Relaxed structures from a DFT study of anatase TiO2 with 2 Y for Ti and 2 interstitial Li in 8 formula units; lowest arrangement found, stress-free

They can include metastable forms, forms that only their symmetry keeps from distorting, and reference structures, such as a clean host or a free molecule. Many lattices were held, and may come from another functional. Learned potentials proposed many of the starting structures, and made any amorphous part.

A crystal, started in the anatase structure (LiTi3YO8), relaxed in PBEsol with the lattice free:
{"group": "P-1", "cell": {"a": 5.298, "b": 5.318, "c": 10.804, "alpha": 96.13, "beta": 95.26, "gamma": 92.14}, "sites": [["Li", "2i", 0.1446, 0.3869, 0.0825], ["O", "2i", 0.0971, 0.3651, 0.9023], ["O", "2i", 0.123, 0.874, 0.9207], ["O", "2i", 0.1479, 0.8801, 0.298], ["O", "2i", 0.2287, 0.5163, 0.4664], ["O", "2i", 0.2457, 0.5353, 0.7089], ["O", "2i", 0.2653, 0.0609, 0.5478], ["O", "2i", 0.38, 0.193, 0.1693], ["O", "2i", 0.4013, 0.6584, 0.0773], ["Ti", "2i", 0.0507, 0.307, 0.6002], ["Ti", "2i", 0.1461, 0.8935, 0.1249], ["Ti", "2i", 0.347, 0.6143, 0.888], ["Y", "2i", 0.4653, 0.2119, 0.3836]]}

A crystal, started in the anatase structure (LiTi3YO8), relaxed in r2SCAN+rVV10 with the lattice free:
{"group": "P-1", "cell": {"a": 5.299, "b": 5.319, "c": 10.829, "alpha": 96.37, "beta": 95.43, "gamma": 92.05}, "sites": [["Li", "2i", 0.145, 0.3882, 0.0824], ["O", "2i", 0.0962, 0.3643, 0.9032], ["O", "2i", 0.1231, 0.8723, 0.9213], ["O", "2i", 0.149, 0.8827, 0.2971], ["O", "2i", 0.2291, 0.518, 0.4658], ["O", "2i", 0.2435, 0.5333, 0.7088], ["O", "2i", 0.2617, 0.0588, 0.5468], ["O", "2i", 0.3798, 0.1945, 0.1682], ["O", "2i", 0.402, 0.6584, 0.0777], ["Ti", "2i", 0.0452, 0.3023, 0.6007], ["Ti", "2i", 0.1463, 0.8956, 0.1234], ["Ti", "2i", 0.3468, 0.6094, 0.8867], ["Y", "2i", 0.4665, 0.213, 0.3833]]}

A crystal, started in the anatase structure (LiTi3YO8), relaxed in LDA with the lattice free:
{"group": "P-1", "cell": {"a": 5.251, "b": 5.251, "c": 10.724, "alpha": 95.83, "beta": 97.4, "gamma": 92.66}, "sites": [["Li", "2i", 0.1047, 0.3541, 0.415], ["O", "2i", 0.0127, 0.7317, 0.9656], ["O", "2i", 0.0135, 0.7362, 0.2067], ["O", "2i", 0.1414, 0.4049, 0.5952], ["O", "2i", 0.1626, 0.9065, 0.5783], ["O", "2i", 0.2959, 0.1198, 0.3288], ["O", "2i", 0.3689, 0.6242, 0.4218], ["O", "2i", 0.3837, 0.6558, 0.7947], ["O", "2i", 0.4635, 0.2514, 0.9615], ["Ti", "2i", 0.0988, 0.844, 0.3831], ["Ti", "2i", 0.2194, 0.4765, 0.9055], ["Ti", "2i", 0.4013, 0.6543, 0.6185], ["Y", "2i", 0.282, 0.0285, 0.1166]]}
